Relaxed crystal structures

Sc2Be17 (R-3m), relaxed in r2SCAN:
{"group": "R-3m", "cell": {"a": 7.517, "c": 10.976}, "sites": [["Sc", "6c", 0, 0, 0.3374], ["Be", "6c", 0, 0, 0.0969], ["Be", "9d", 0.5, 0, 0.5], ["Be", "18f", 0.2876, 0, 0], ["Be", "18h", 0.1664, 0.8336, 0.1758]]}

Lu2Be17 (R-3m), relaxed in r2SCAN:
{"group": "R-3m", "cell": {"a": 7.616, "c": 11.12}, "sites": [["Lu", "6c", 0, 0, 0.3384], ["Be", "6c", 0, 0, 0.0957], ["Be", "9d", 0.5, 0, 0.5], ["Be", "18f", 0.283, 0, 0], ["Be", "18h", 0.1655, 0.8345, 0.1742]]}

Y2Be17 (R-3m), relaxed in r2SCAN:
{"group": "R-3m", "cell": {"a": 7.73, "c": 11.29}, "sites": [["Y", "6c", 0, 0, 0.3388], ["Be", "6c", 0, 0, 0.0945], ["Be", "9d", 0.5, 0, 0.5], ["Be", "18f", 0.2781, 0, 0], ["Be", "18h", 0.1644, 0.8356, 0.172]]}

Ce2Be17 (R-3m), relaxed in r2SCAN:
{"group": "R-3m", "cell": {"a": 7.807, "c": 11.425}, "sites": [["Ce", "6c", 0, 0, 0.3402], ["Be", "6c", 0, 0, 0.095], ["Be", "9d", 0.5, 0, 0.5], ["Be", "18f", 0.276, 0, 0], ["Be", "18h", 0.1631, 0.8369, 0.172]]}

Zr2Be15Al2 (R-3m), relaxed in r2SCAN:
{"group": "R-3m", "cell": {"a": 7.728, "c": 11.287}, "sites": [["Zr", "6c", 0, 0, 0.3463], ["Al", "6c", 0, 0, 0.1061], ["Be", "9d", 0.5, 0, 0.5], ["Be", "18f", 0.2959, 0, 0], ["Be", "18h", 0.1711, 0.8289, 0.1764]]}

Zr2Be16Al (R3m), relaxed in r2SCAN:
{"group": "R3m", "cell": {"a": 7.619, "c": 11.114}, "sites": [["Zr", "3a", 0, 0, 0.345], ["Zr", "3a", 0, 0, 0.6627], ["Al", "3a", 0, 0, 0.0983], ["Be", "3a", 0, 0, 0.8966], ["Be", "9b", 0.496, 0.504, 0.5026], ["Be", "18c", 0.2933, 0.0002, 0.0017], ["Be", "9b", 0.1709, 0.8291, 0.1791], ["Be", "9b", 0.8322, 0.1678, 0.8271]]}

Nb2Be17 (R-3m), relaxed in r2SCAN-L:
{"group": "R-3m", "cell": {"a": 7.351, "c": 10.698}, "sites": [["Nb", "6c", 0, 0, 0.34], ["Be", "6c", 0, 0, 0.0987], ["Be", "9d", 0.5, 0, 0.5], ["Be", "18f", 0.2939, 0, 0], ["Be", "18h", 0.1691, 0.8309, 0.1776]]}

Nb2Be17 (P63/mmc), relaxed in r2SCAN:
{"group": "P6_3/mmc", "cell": {"a": 7.362, "c": 7.172}, "sites": [["Nb", "2b", 0, 0, 0.25], ["Nb", "2d", "1/3", "2/3", 0.75], ["Be", "4f", "1/3", "2/3", 0.1026], ["Be", "6g", 0.5, 0, 0], ["Be", "12j", 0.3304, 0.9604, 0.25], ["Be", "12k", 0.164, 0.328, 0.9845]]}

Nb2Be17 (C2/m), relaxed in r2SCAN:
{"group": "C2/m", "cell": {"a": 10.279, "b": 4.278, "c": 8.278, "beta": 110.73}, "sites": [["Nb", "4i", 0.3501, 0, 0.3355], ["Be", "4i", 0.1027, 0, 0.1037], ["Be", "4i", 0.0912, 0, 0.8039], ["Be", "4i", 0.7784, 0, 0.4508], ["Be", "4i", 0.4549, 0, 0.1001], ["Be", "4i", 0.6917, 0, 0.1823], ["Be", "2c", 0, 0, 0.5], ["Be", "4e", 0.25, 0.25, 0], ["Be", "8j", 0.0922, 0.2547, 0.3372]]}
